Relaxed structures from a DFT study of an ordered monolayer of the silanetriol C12H12O3Si (O-H* + R-Si(OH)3 → O-Si(OH)2R* + H2O, R = biphenyl-4-yl) on α-cristobalite SiO2(101) with 4.9 single silanols per nm²

They can include metastable forms, forms that only their symmetry keeps from distorting, and reference structures, such as a clean host or a free molecule. Many lattices were held, and may come from another functional. Learned potentials proposed many of the starting structures, and made any amorphous part.

A slab (24 C, 24 H, 20 O and 10 Si atoms), relaxed in rev-vdW-DF2 with the first 10 atoms held:
78
Lattice="3.7273 -3.173 0 5.4021 6.3459 0 0 0 42" pbc="T T F"
H 7.08 2.814 1
H 1.73 0.184 1.474
O 5.86 1.102 2.332
Si 6.589 2.542 2.355
Si 2.254 0.294 2.843
O 5.539 3.691 2.774
O 3.727 -0.357 2.898
Si 5.232 0.017 3.345
O 2.383 1.84 3.29
O 7.806 2.577 3.414
Si 5.387 4.898 3.849
O 1.283 -0.482 3.885
O 5.21 0.531 4.908
O 5.226 4.281 5.325
Si 5.087 0.131 6.49
O 4.537 -1.389 6.741
Si 5.74 4.637 6.827
O 1.92 -1.372 6.902
O 6.547 0.278 7.19
O 4.028 1.098 7.266
O 8.644 2.74 7.38
Si 3.264 -1.999 7.563
O 5.425 3.292 7.67
Si 3.984 2.583 7.916
O 3.336 -1.707 9.183
O 3.794 2.547 9.542
H 1.219 0.887 9.806
H 6.244 3.581 9.951
O 6.179 4.57 10.011
H 4.437 5.206 10.013
O 2.079 0.505 10.099
H 4.582 1.086 10.106
O 7.179 1.969 10.12
Si 2.262 -1.1 10.318
O 5.126 0.29 10.327
Si 6.735 0.433 10.565
H 4.866 -1.586 12.078
C 2.701 -1.457 12.091
C 3.464 3.312 12.34
H 3.895 1.179 12.365
H 5.97 4.965 12.524
C 3.965 -1.575 12.691
H 6.836 2.252 12.723
C 6.978 4.888 12.941
C 3.792 2.093 12.957
C 7.072 1.278 13.16
C 4.1 -1.665 14.079
C 3.984 2.015 14.341
C 7.114 4.816 14.325
C 7.233 1.192 14.539
H 1.373 1.428 14.514
H 4.246 1.053 14.79
C 2.977 -1.623 14.918
H 6.218 4.836 14.949
H 7.113 2.092 15.147
C 3.819 3.146 15.155
C 3.1 -1.637 16.403
H 2.616 0.462 16.605
C 3.934 3.09 16.641
H 5.264 5.778 16.563
H 6.096 2.992 16.69
H 5.521 0.034 16.95
C 3.411 -2.81 17.105
C 2.871 -0.461 17.133
C 5.179 3.03 17.282
C 2.775 3.155 17.43
C 3.484 -2.81 18.499
C 2.964 -0.454 18.525
C 5.267 3.038 18.675
C 2.861 3.156 18.823
H 5.394 5.777 19.02
H 2.792 0.479 19.066
H 6.251 2.994 19.146
C 3.267 -1.631 19.213
H 5.671 0.038 19.413
C 4.108 3.1 19.45
H 3.333 -1.629 20.305
H 4.176 3.106 20.541

A slab (24 C, 24 H, 20 O and 10 Si atoms), relaxed in rev-vdW-DF2 with the first 10 atoms held:
78
Lattice="3.7273 -3.173 0 5.4021 6.3459 0 0 0 42" pbc="T T F"
H 7.08 2.814 1
H 1.73 0.184 1.474
O 5.86 1.102 2.332
Si 6.589 2.542 2.355
Si 2.254 0.294 2.843
O 5.539 3.691 2.774
O 3.727 -0.357 2.898
Si 5.232 0.017 3.345
O 2.383 1.84 3.29
O 7.806 2.577 3.414
O 1.287 -0.489 3.894
Si 5.383 4.893 3.853
O 5.221 0.593 4.881
O 5.216 4.251 5.324
Si 4.789 0.346 6.437
O 4.126 -1.117 6.619
O 7.43 3.673 6.758
Si 5.957 4.359 6.767
O 3.684 1.446 6.907
O 0.728 -0.444 7.253
O 6.088 0.485 7.415
Si 3.466 -2.336 7.453
O 5.006 3.563 7.785
Si 3.62 2.746 7.888
O 3.268 -2.037 9.06
O 3.455 2.382 9.478
H 2.296 -0.512 9.736
H 5.888 3.433 9.999
H 5.618 -0.219 10.086
H 7.693 1.895 10.099
O 4.962 5.052 10.149
O 1.793 0.171 10.231
O 6.028 2.466 10.176
Si 3.899 -2.938 10.348
O 4.744 0.152 10.359
Si 4.571 1.758 10.57
H 6.719 4.065 12.01
C 3.492 -2.393 12.079
C 4.133 2.121 12.335
H 3.684 4.254 12.253
H 1.871 0.672 12.574
C 7.609 4.066 12.642
H 4.563 0.057 12.829
C 3.827 3.378 12.892
C 0.858 0.771 12.964
C 4.327 1.047 13.221
C 7.427 4.155 14.025
C 4.403 -2.321 14.341
C 3.715 3.547 14.276
H 6.411 4.23 14.426
C 4.238 1.222 14.597
H 7.197 1.363 14.675
C 3.122 -2.226 14.898
H 1.551 0.837 14.992
C 3.931 2.471 15.151
H 4.408 0.367 15.253
C 2.986 -2.195 16.383
H 2.493 -0.092 16.516
C 3.857 2.593 16.634
H 5.157 5.23 16.614
H 5.422 -0.505 16.735
H 6.003 2.492 16.897
C 2.689 -1.01 17.071
C 8.64 2.99 17.13
C 2.627 2.662 17.303
C 5.034 2.558 17.398
C 2.662 -0.979 18.466
C 8.594 3.014 18.524
C 2.571 2.694 18.697
C 4.98 2.596 18.792
H 2.445 -0.036 18.973
H 5.063 5.268 19.079
C 2.912 -2.141 19.197
H 5.325 -0.429 19.19
H 5.911 2.563 19.361
C 3.748 2.662 19.446
H 2.893 -2.117 20.29
H 3.705 2.685 20.539

A slab (24 C, 24 H, 20 O and 10 Si atoms), relaxed in rev-vdW-DF2 with the first 10 atoms held:
78
Lattice="3.7273 -3.173 0 5.4021 6.3459 0 0 0 42" pbc="T T F"
H 7.08 2.814 1
H 1.73 0.184 1.474
O 5.86 1.102 2.332
Si 6.589 2.542 2.355
Si 2.254 0.294 2.843
O 5.539 3.691 2.774
O 3.727 -0.357 2.898
Si 5.232 0.017 3.345
O 2.383 1.84 3.29
O 7.806 2.577 3.414
O 1.287 -0.489 3.894
Si 5.383 4.893 3.852
O 5.22 0.593 4.883
O 5.214 4.246 5.321
Si 4.774 0.332 6.433
O 4.1 -1.132 6.58
O 7.412 3.653 6.772
Si 5.943 4.348 6.77
O 3.672 1.432 6.909
O 0.718 -0.454 7.257
Si 3.456 -2.342 7.442
O 6.058 0.455 7.432
O 4.977 3.563 7.78
Si 3.604 2.729 7.897
O 3.287 -2.01 9.046
O 3.446 2.361 9.487
H 2.285 -0.526 9.707
H 5.332 4.281 10.04
H 5.625 -0.222 10.101
H 6.844 2.208 10.139
O 4.801 5.12 10.095
O 1.776 0.13 10.231
O 5.938 2.616 10.222
Si 3.883 -2.938 10.328
O 4.756 0.159 10.374
Si 4.569 1.764 10.587
H 6.71 4.043 11.997
C 3.482 -2.407 12.064
C 4.114 2.12 12.349
H 3.687 4.256 12.256
H 1.862 0.665 12.556
C 7.6 4.057 12.63
H 4.535 0.056 12.85
C 0.849 0.767 12.947
C 3.818 3.382 12.901
C 4.303 1.049 13.238
C 7.422 4.16 14.013
C 4.398 -2.313 14.324
C 3.707 3.558 14.284
H 6.407 4.239 14.415
C 4.219 1.232 14.614
H 7.195 1.377 14.678
C 3.119 -2.213 14.884
H 1.549 0.849 14.972
C 3.918 2.484 15.163
H 4.388 0.38 15.274
C 2.981 -2.18 16.368
H 2.484 -0.077 16.508
C 3.849 2.612 16.646
H 5.15 5.245 16.594
H 5.414 -0.486 16.754
H 5.996 2.509 16.902
C 2.677 -0.998 17.059
C 8.629 3.002 17.112
C 2.621 2.681 17.319
C 5.029 2.575 17.406
C 2.638 -0.974 18.454
C 8.57 3.019 18.506
C 2.57 2.715 18.714
C 4.979 2.615 18.8
H 2.414 -0.035 18.965
H 5.033 5.269 19.058
C 2.881 -2.14 19.182
H 5.326 -0.408 19.21
H 5.912 2.582 19.367
C 3.75 2.684 19.458
H 2.847 -2.123 20.275
H 3.711 2.711 20.551

A slab (4 H, 16 O and 8 Si atoms), relaxed in rev-vdW-DF2 with the first 10 atoms held:
28
Lattice="3.7273 -3.173 0 5.4021 6.3459 0 0 0 42" pbc="T T F"
H 7.08 2.814 1
H 1.73 0.184 1.474
O 5.86 1.102 2.332
Si 6.589 2.542 2.355
Si 2.254 0.294 2.843
O 5.539 3.691 2.774
O 3.727 -0.357 2.898
Si 5.232 0.017 3.345
O 2.383 1.84 3.29
O 7.806 2.577 3.414
O 1.286 -0.498 3.893
Si 5.377 4.887 3.88
O 5.254 0.657 4.84
O 5.184 4.316 5.397
O 3.732 -0.991 6.27
Si 4.538 0.431 6.275
O 3.495 1.641 6.583
Si 5.217 4.851 6.945
O 8.083 3.051 7.066
Si 2.83 -1.718 7.434
O 5.678 0.453 7.443
O 6.717 5.223 7.454
Si 3.261 2.718 7.789
O 4.559 3.701 7.901
O 3.466 -1.37 8.905
H 4.424 -1.506 9.065
O 2.873 1.938 9.181
H 3.291 1.077 9.377

A slab (12 C, 14 H, 18 O and 9 Si atoms), relaxed in rev-vdW-DF2 with the first 10 atoms held:
53
Lattice="3.7273 -3.173 0 5.4021 6.3459 0 0 0 42" pbc="T T F"
H 7.08 2.814 1
H 1.73 0.184 1.474
O 5.86 1.102 2.332
Si 6.589 2.542 2.355
Si 2.254 0.294 2.843
O 5.539 3.691 2.774
O 3.727 -0.357 2.898
Si 5.232 0.017 3.345
O 2.383 1.84 3.29
O 7.806 2.577 3.414
O 1.286 -0.498 3.896
Si 5.377 4.886 3.866
O 5.256 0.661 4.847
O 5.177 4.26 5.352
O 4.073 -1.068 6.43
Si 4.766 0.398 6.375
O 3.696 1.532 6.84
O 7.359 3.716 6.809
Si 5.886 4.405 6.815
O 0.666 -0.38 7.234
Si 3.442 -2.238 7.363
O 6.026 0.513 7.406
Si 3.561 2.775 7.889
O 4.934 3.653 7.899
O 3.332 -1.775 8.906
O 3.312 2.241 9.416
H 2.518 2.588 9.898
H 6.687 3.392 9.892
H 4.019 0.667 10.213
Si 3.837 -1.601 10.458
O 4.515 -0.101 10.596
O 1.399 0.628 10.821
C 6.68 3.646 10.955
H 1.244 -0.293 11.111
H 4.699 2.871 11.207
C 7.782 4.312 11.529
C 5.548 3.34 11.705
H 3.79 1.562 12.721
C 2.304 -1.715 12.901
C 5.465 3.68 13.065
H 3.137 -1.193 13.384
C 3.456 2.249 13.503
C 6.572 4.322 13.651
C 4.233 3.377 13.825
H 1.686 1.098 13.918
C 2.274 1.98 14.19
H 6.546 4.578 14.715
C 3.792 4.219 14.86
H 4.362 5.12 15.101
C 5.571 -0.344 15.213
C 6.336 0.777 15.546
H 4.637 -0.546 15.744
H 5.995 1.458 16.33

A slab (12 C, 14 H, 18 O and 9 Si atoms), relaxed in rev-vdW-DF2 with the first 10 atoms held:
53
Lattice="3.7273 -3.173 0 5.4021 6.3459 0 0 0 42" pbc="T T F"
H 7.08 2.814 1
H 1.73 0.184 1.474
O 5.86 1.102 2.332
Si 6.589 2.542 2.355
Si 2.254 0.294 2.843
O 5.539 3.691 2.774
O 3.727 -0.357 2.898
Si 5.232 0.017 3.345
O 2.383 1.84 3.29
O 7.806 2.577 3.414
O 1.289 -0.502 3.897
Si 5.375 4.888 3.868
O 5.281 0.63 4.858
O 5.133 4.303 5.364
O 3.877 -1.094 6.279
Si 4.655 0.34 6.33
O 3.614 1.535 6.697
Si 5.716 4.449 6.878
O 7.183 3.752 6.966
O 0.476 -0.34 7.337
Si 3.297 -2.158 7.368
O 5.807 0.326 7.489
Si 3.435 2.669 7.861
O 4.712 3.679 7.895
O 3.314 -1.476 8.839
O 3.38 2.012 9.35
H 2.575 1.553 9.717
H 6.675 3.427 9.793
H 4.266 0.743 10.242
Si 3.797 -1.475 10.415
O 1.373 0.691 10.562
H 1.266 -0.271 10.72
O 4.451 -0.039 10.814
C 6.646 3.702 10.852
H 4.637 2.971 11.068
C 2.341 -1.986 11.446
C 5.489 3.424 11.577
H 3.739 1.63 12.611
C 2.235 -1.641 12.81
C 5.386 3.77 12.935
H 3.058 -1.111 13.3
C 3.387 2.33 13.373
C 6.487 4.409 13.538
C 4.145 3.473 13.682
H 1.629 1.164 13.799
C 2.202 2.059 14.057
H 6.44 4.674 14.599
C 3.686 4.33 14.697
H 7.971 2.068 14.927
C 5.479 -0.25 15.058
C 6.226 0.887 15.377
H 4.543 -0.454 15.585
H 5.869 1.578 16.144

A slab (12 C, 14 H, 18 O and 9 Si atoms), relaxed in rev-vdW-DF2 with the first 10 atoms held:
53
Lattice="3.7273 -3.173 0 5.4021 6.3459 0 0 0 42" pbc="T T F"
H 7.08 2.814 1
H 1.73 0.184 1.474
O 5.86 1.102 2.332
Si 6.589 2.542 2.355
Si 2.254 0.294 2.843
O 5.539 3.691 2.774
O 3.727 -0.357 2.898
Si 5.232 0.017 3.345
O 2.383 1.84 3.29
O 7.806 2.577 3.414
O 1.287 -0.5 3.894
Si 5.375 4.886 3.867
O 5.274 0.646 4.852
O 5.159 4.274 5.356
Si 4.776 0.397 6.38
O 4.063 -1.051 6.464
O 3.722 1.562 6.805
O 7.344 3.732 6.771
Si 5.884 4.44 6.81
O 0.658 -0.345 7.223
Si 3.405 -2.222 7.386
O 6.026 0.503 7.431
Si 3.592 2.785 7.864
O 4.933 3.7 7.908
O 3.157 -1.807 8.93
O 3.386 2.216 9.375
H 3.879 -1.554 9.565
H 6.998 2.068 9.885
O 4.828 -0.941 10.804
Si 2.746 2.398 10.854
C 6.909 2.062 10.976
H 4.294 -0.145 11.099
H 7.031 4.199 11.052
C 6.907 3.288 11.643
C 6.805 0.85 11.683
O 3.346 1.101 11.712
H 5.943 5.798 12.139
H 2.746 0.743 12.403
C 6.785 3.348 13.044
C 0.971 -0.517 13.144
C 6.704 0.916 13.086
H 4.396 -1.566 13.323
H 2.9 3.167 13.671
C 1.041 0.706 13.817
C 6.685 2.137 13.751
C 6.812 4.642 13.761
H 6.574 2.15 14.839
C 1.902 -1.618 15.076
C 1.553 0.776 15.116
H 1.603 1.736 15.637
H 7.68 3.83 15.569
C 1.977 -0.396 15.745
H 2.381 -0.36 16.76
